Relaxed surfaces of Ni2ZnSi (Fm-3m)

Miller indices refer to the conventional cell with roughly a = 5.6 Å. A slab's termination, or an adsorbate's site, needn't be the most stable one. Unless it was free, the lattice is the bulk crystal's, which may come from another functional.

A (110) slab (14 Ni, 7 Si and 7 Zn atoms), relaxed in r2SCAN:
28
Lattice="3.9773 0 0 0 5.6247 0 0 0 25.9119" pbc="T T F"
Zn 0 0 6.728
Si 0 2.812 7.007
Ni 1.989 1.474 7.098
Ni 1.989 4.151 7.098
Si 1.989 0 8.902
Ni 0 1.375 8.981
Zn 1.989 2.812 9.045
Ni 0 4.25 8.981
Zn 0 0 10.979
Ni 1.989 1.387 10.967
Si 0 2.812 10.968
Ni 1.989 4.237 10.967
Si 1.989 0 12.956
Ni 0 1.419 12.956
Zn 1.989 2.812 12.956
Ni 0 4.206 12.956
Zn 0 0 14.933
Ni 1.989 1.387 14.945
Si 0 2.812 14.944
Ni 1.989 4.237 14.945
Ni 0 1.375 16.931
Zn 1.989 2.812 16.867
Ni 0 4.25 16.931
Si 1.989 0 17.01
Ni 1.989 1.474 18.814
Ni 1.989 4.151 18.814
Si 0 2.812 18.905
Zn 0 0 19.184

A (331) slab (32 Ni, 16 Si and 16 Zn atoms), relaxed in r2SCAN with the first 26 atoms held:
64
Lattice="7.9546 0 0 1.9886 8.6683 0 0 0 24.3032" pbc="T T F"
Si 3.977 3.65 10.216
Si 7.955 3.65 10.216
Ni 1.989 2.281 10.539
Ni 5.966 2.281 10.539
Zn 3.977 0.912 10.861
Zn 7.955 0.912 10.861
Ni 3.977 8.212 11.184
Ni 7.955 8.212 11.184
Si 1.989 6.843 11.506
Si 5.966 6.843 11.506
Ni 3.977 5.475 11.829
Ni 7.955 5.475 11.829
Zn 1.989 4.106 12.152
Zn 5.966 4.106 12.152
Ni 3.977 2.737 12.474
Ni 7.955 2.737 12.474
Si 1.989 1.369 12.797
Si 5.966 1.369 12.797
Ni 0 0 13.119
Ni 3.977 0 13.119
Zn 3.977 7.3 13.442
Zn 7.955 7.3 13.442
Ni 1.989 5.931 13.765
Ni 5.966 5.931 13.765
Si 3.977 4.562 14.087
Si 7.955 4.562 14.087
Zn 0.005 0.017 7.086
Ni 3.902 7.167 7.52
Ni 8.027 7.178 7.519
Si 1.988 5.866 7.668
Si 5.962 5.951 7.727
Zn 5.972 3.147 7.934
Zn 1.98 3.168 7.958
Ni 3.985 4.613 8.089
Ni 7.943 4.633 8.095
Ni 3.974 1.939 8.694
Ni 7.955 1.889 8.659
Si 1.999 0.532 8.792
Si 5.953 0.537 8.785
Ni 5.965 7.998 8.941
Ni 1.987 7.722 9.319
Zn 4.082 6.411 9.668
Zn 7.845 6.417 9.668
Ni 5.966 4.871 9.893
Ni 1.983 5.012 9.912
Ni 5.971 3.2 14.392
Ni 1.988 3.342 14.41
Zn 3.873 1.802 14.635
Zn 8.065 1.795 14.635
Ni 5.968 0.49 14.985
Ni 1.99 0.214 15.362
Si 2.002 7.675 15.518
Si 5.956 7.68 15.511
Ni 3.981 6.273 15.609
Ni 7.954 6.323 15.645
Ni 3.969 3.599 16.214
Ni 7.966 3.579 16.209
Zn 5.974 5.044 16.346
Zn 1.983 5.065 16.369
Si 1.993 2.261 16.576
Si 5.967 2.346 16.635
Ni 4.053 1.045 16.783
Ni 7.882 1.034 16.784
Zn 7.95 8.195 17.217
